Relaxed point defects in Sr16As2S22K3Sm5 (Cm)

Each is one defect in a periodic cell, named by the atoms that it adds and removes. Nearby atoms may have rearranged, and its site needn't be the most stable one. Unless it was free, the lattice is the bulk crystal's, which may come from another functional.

One S vacancy (As4K6S43Sm10Sr32), relaxed in r2SCAN+rVV10:
95
Lattice="14.0528 4.2348 0.0209 8.9848 12.7044 10.889 -19.1208 -12.7044 10.8472" pbc="T T T"
Sr -0.002 0 0.015
Sr 7.017 2.122 0.017
K 3.797 0 1.924
S -1.245 0 2.714
S 5.865 2.253 2.792
Sr 0.647 -2.125 3.635
Sm 7.687 4.237 3.638
Sr 14.701 6.36 3.655
S 9.491 2.227 4.467
S 9.492 6.244 4.467
S 16.616 8.467 4.548
Sr 11.531 4.235 5.423
Sr 4.508 2.135 5.457
Sr 4.492 6.355 5.453
S 6.481 4.233 6.196
S 6.413 0 6.349
S -0.545 -2.038 6.458
S -0.545 2.039 6.458
Sr -12.745 -8.467 7.235
Sr -5.703 -2.12 7.231
Sm 1.275 0 7.32
Sr 1.308 4.233 7.256
Sr 8.348 6.355 7.25
S 3.116 -1.998 8.097
S 3.117 1.999 8.096
S 17.169 10.696 8.132
As -3.691 0 8.192
S -3.736 -4.237 8.329
S 10.316 8.471 8.35
Sm -1.887 -2.065 9.051
Sr 5.141 0 9.066
Sm -1.888 2.065 9.051
K 5.165 4.235 9.068
Sm 12.169 10.64 9.074
Sr 19.192 12.704 9.089
As -0.037 0 9.842
S -0.082 -4.234 9.91
S 13.971 8.468 9.93
As 14.008 12.704 9.887
S -6.87 -6.213 10.007
S -6.869 -2.256 10.008
S 7.183 6.49 10.029
S 7.183 10.448 10.028
Sr -12.102 -6.361 10.864
Sm -5.058 -4.235 10.851
Sr -5.068 0 10.882
Sr 1.952 2.126 10.885
Sr 1.949 6.347 10.886
Sm 8.995 8.469 10.872
S -3.21 -6.216 11.659
S -3.209 -2.254 11.659
S 10.844 6.489 11.68
S 10.843 10.45 11.68
S 3.88 0 11.779
S 3.881 8.469 11.782
S -10.245 -8.469 11.91
S 3.812 4.234 11.932
Sr -15.27 -8.47 12.665
Sr -8.257 -6.348 12.661
Sr -8.255 -2.124 12.663
Sr -1.217 4.235 12.685
Sr 5.798 6.358 12.685
Sr 19.847 14.817 12.703
K -1.259 0 12.761
S -6.231 -4.242 13.423
S 7.822 8.476 13.444
S -13.257 -6.484 13.636
S -6.311 0 13.587
S 0.797 2.249 13.656
S 0.797 6.217 13.66
Sr -4.413 -2.121 14.503
Sr 2.603 -0.001 14.488
Sr -4.413 2.121 14.503
Sm 2.618 4.232 14.506
Sr 16.655 12.705 14.509
S 4.424 2.225 15.335
S 4.422 6.243 15.335
S 11.548 8.472 15.416
S -2.602 0 15.572
K -7.613 -4.235 16.285
Sr -0.576 2.114 16.321
Sr 6.455 4.234 16.293
Sr -0.56 6.335 16.325
K 6.439 8.469 16.305
S 1.413 4.237 17.063
S -12.704 -4.235 17.198
S -5.616 -2.036 17.33
S -5.617 2.036 17.33
Sr -10.774 -2.119 18.099
Sr 3.281 6.354 18.12
Sm -3.783 0 18.17
S -1.952 2.008 18.979
As -8.758 0 19.063
Sm -6.951 2.064 19.922
K 0.097 4.234 19.935
